Relaxed crystal structures

CuMgScS3 (R3m), relaxed in r2SCAN:
{"group": "R3m", "cell": {"a": 3.718, "c": 27.37}, "sites": [["S", "3a", 0, 0, 0], ["Mg", "3a", 0, 0, 0.3828], ["S", "3a", 0, 0, 0.7769], ["Sc", "3a", 0, 0, 0.1686], ["S", "3a", 0, 0, 0.5497], ["Cu", "3a", 0, 0, 0.631]]}

LaCuMgS3 (Cmcm), relaxed in r2SCAN:
{"group": "Cmcm", "cell": {"a": 3.89, "b": 12.524, "c": 9.511}, "sites": [["La", "4c", 0, 0.7507, 0.25], ["Cu", "4c", 0, 0.4761, 0.25], ["Mg", "4a", 0, 0, 0], ["S", "4c", 0, 0.0768, 0.25], ["S", "8f", 0, 0.3602, 0.0609]]}

YCuMgS3 (Pnma), relaxed in r2SCAN:
{"group": "Pnma", "cell": {"a": 9.632, "b": 3.72, "c": 12.228}, "sites": [["Y", "4c", 0.7716, 0.25, -0.0073], ["Mg", "4c", 0.0171, 0.25, 0.7424], ["Cu", "4c", 0.2341, 0.25, 0.2314], ["S", "4c", 0.0488, 0.25, 0.1107], ["S", "4c", 0.4107, 0.25, 0.1059], ["S", "4c", 0.2628, 0.25, 0.8415]]}

YCuMg3S5 (Cmcm), relaxed in r2SCAN:
{"group": "Cmcm", "cell": {"a": 3.707, "b": 12.261, "c": 16.051}, "sites": [["Y", "4c", 0, 0.4871, 0.25], ["Cu", "4c", 0, 0.2168, 0.25], ["Mg", "4a", 0, 0, 0], ["Mg", "8f", 0, 0.7345, 0.0923], ["S", "4c", 0, 0.8229, 0.25], ["S", "8f", 0, 0.0895, 0.1443], ["S", "8f", 0, 0.3647, 0.049]]}

LuCuMg3S5 (Cmcm), relaxed in r2SCAN:
{"group": "Cmcm", "cell": {"a": 3.66, "b": 12.214, "c": 16.107}, "sites": [["Lu", "4c", 0, 0.491, 0.25], ["Cu", "4c", 0, 0.2189, 0.25], ["Mg", "4a", 0, 0, 0], ["Mg", "8f", 0, 0.7355, 0.0929], ["S", "4c", 0, 0.8291, 0.25], ["S", "8f", 0, 0.0886, 0.146], ["S", "8f", 0, 0.3647, 0.0474]]}

YCuMg2S4 (Cmcm), relaxed in r2SCAN:
{"group": "Cmcm", "cell": {"a": 3.718, "b": 12.324, "c": 12.803}, "sites": [["Y", "4c", 0, 0.1222, 0.25], ["Cu", "4c", 0, 0.8524, 0.25], ["Mg", "8f", 0, 0.3742, 0.0572], ["S", "4c", 0, 0.4583, 0.25], ["S", "8f", 0, 0.7254, 0.1179], ["S", "4a", 0, 0, 0]]}

CuMg3AlS5 (R3m), relaxed in r2SCAN:
{"group": "R3m", "cell": {"a": 3.707, "c": 45.417}, "sites": [["S", "3a", 0, 0, 0], ["Mg", "3a", 0, 0, 0.3662], ["S", "3a", 0, 0, 0.7332], ["Mg", "3a", 0, 0, 0.0988], ["S", "3a", 0, 0, 0.4658], ["Mg", "3a", 0, 0, 0.8317], ["S", "3a", 0, 0, 0.1956], ["Al", "3a", 0, 0, 0.2429], ["S", "3a", 0, 0, 0.5973], ["Cu", "3a", 0, 0, 0.6478]]}

YCuMg3S5 (C2/m), relaxed in r2SCAN:
{"group": "C2/m", "cell": {"a": 12.275, "b": 3.713, "c": 15.882, "beta": 91.91}, "sites": [["Y", "4i", 0.2399, 0, 0.3605], ["Cu", "4i", 0.9663, 0, 0.3486], ["Mg", "2a", 0, 0, 0], ["Mg", "4i", 0.7292, 0, 0.098], ["Mg", "4i", 0.4719, 0, 0.1917], ["Mg", "2d", 0, 0.5, 0.5], ["S", "4i", 0.3642, 0, 0.0516], ["S", "4i", 0.0973, 0, 0.1455], ["S", "4i", 0.8292, 0, 0.2481], ["S", "4i", 0.5741, 0, 0.3485], ["S", "4i", 0.8543, 0, 0.465]]}

LuY3Cu4Mg12S20 (Pmm2), relaxed in r2SCAN:
{"group": "Pmm2", "cell": {"a": 3.695, "b": 16.06, "c": 12.25}, "sites": [["Lu", "1a", 0, 0, 0.4885], ["Y", "1c", 0.5, 0, 0.9879], ["Y", "1b", 0, 0.5, 0.512], ["Y", "1d", 0.5, 0.5, 0.0121], ["Cu", "1a", 0, 0, 0.219], ["Cu", "1c", 0.5, 0, 0.7164], ["Cu", "1b", 0, 0.5, 0.7831], ["Cu", "1d", 0.5, 0.5, 0.2833], ["Mg", "2g", 0, 0.2496, 0.0002], ["Mg", "2h", 0.5, 0.2495, 0.4997], ["Mg", "2g", 0, 0.1567, 0.7345], ["Mg", "2h", 0.5, 0.1576, 0.2353], ["Mg", "2g", 0, 0.3424, 0.2651], ["Mg", "2h", 0.5, 0.3417, 0.7656], ["S", "1a", 0, 0, 0.823], ["S", "1c", 0.5, 0, 0.3278], ["S", "1b", 0, 0.5, 0.1765], ["S", "1d", 0.5, 0.5, 0.6764], ["S", "2g", 0, 0.1053, 0.0908], ["S", "2h", 0.5, 0.1041, 0.5865], ["S", "2g", 0, 0.394, 0.91], ["S", "2h", 0.5, 0.3942, 0.4105], ["S", "2g", 0, 0.2019, 0.3642], ["S", "2h", 0.5, 0.2, 0.8649], ["S", "2g", 0, 0.2976, 0.6356], ["S", "2h", 0.5, 0.299, 0.1347]]}

YCuMg3S5 (Pnnm), relaxed in r2SCAN:
{"group": "Pnnm", "cell": {"a": 12.268, "b": 16.034, "c": 3.708}, "sites": [["Y", "4g", 0.4862, 0.2419, 0], ["Cu", "4g", 0.2163, 0.2504, 0], ["Mg", "2a", 0, 0, 0], ["Mg", "2c", 0, 0.5, 0], ["Mg", "4g", 0.2648, 0.9126, 0], ["Mg", "4g", 0.2665, 0.5978, 0], ["S", "4g", 0.0844, 0.1486, 0], ["S", "4g", 0.094, 0.36, 0], ["S", "4g", 0.1775, 0.7528, 0], ["S", "4g", 0.3621, 0.4574, 0], ["S", "4g", 0.3674, 0.0559, 0]]}

YCuMg3S5 (Pnnm), relaxed in HSEsol:
{"group": "Pnnm", "cell": {"a": 12.19, "b": 15.832, "c": 3.685}, "sites": [["Y", "4g", 0.4856, 0.2394, 0], ["Cu", "4g", 0.2166, 0.2504, 0], ["Mg", "2a", 0, 0, 0], ["Mg", "2c", 0, 0.5, 0], ["Mg", "4g", 0.2647, 0.9136, 0], ["Mg", "4g", 0.2671, 0.5999, 0], ["S", "4g", 0.0817, 0.1498, 0], ["S", "4g", 0.0945, 0.3612, 0], ["S", "4g", 0.1766, 0.7541, 0], ["S", "4g", 0.3614, 0.4589, 0], ["S", "4g", 0.369, 0.0593, 0]]}

YCuMg3S5 (C2/m), relaxed in r2SCAN:
{"group": "C2/m", "cell": {"a": 12.275, "b": 3.709, "c": 17.269, "beta": 112.2}, "sites": [["Y", "4i", 0.0147, 0, 0.3027], ["Cu", "4i", 0.7406, 0, 0.2969], ["Mg", "4i", 0.3854, 0, 0.0467], ["Mg", "4i", 0.1741, 0, 0.1422], ["Mg", "4i", 0.3491, 0, 0.4532], ["S", "2a", 0, 0, 0], ["S", "4i", 0.7804, 0, 0.0989], ["S", "4i", 0.556, 0, 0.1935], ["S", "4i", 0.3487, 0, 0.2996], ["S", "4i", 0.6751, 0, 0.4062], ["S", "2c", 0, 0, 0.5]]}

YCuMg3S5 (P3m1), relaxed in r2SCAN:
{"group": "P3m1", "cell": {"a": 3.785, "c": 15.255}, "sites": [["S", "1a", 0, 0, 0], ["Mg", "1b", "1/3", "2/3", 0.0908], ["S", "1c", "2/3", "1/3", 0.1966], ["Mg", "1a", 0, 0, 0.2855], ["S", "1b", "1/3", "2/3", 0.3915], ["Mg", "1c", "2/3", "1/3", 0.4805], ["S", "1a", 0, 0, 0.5842], ["Y", "1b", "1/3", "2/3", 0.701], ["S", "1c", "2/3", "1/3", 0.7949], ["Cu", "1c", "2/3", "1/3", 0.9429]]}
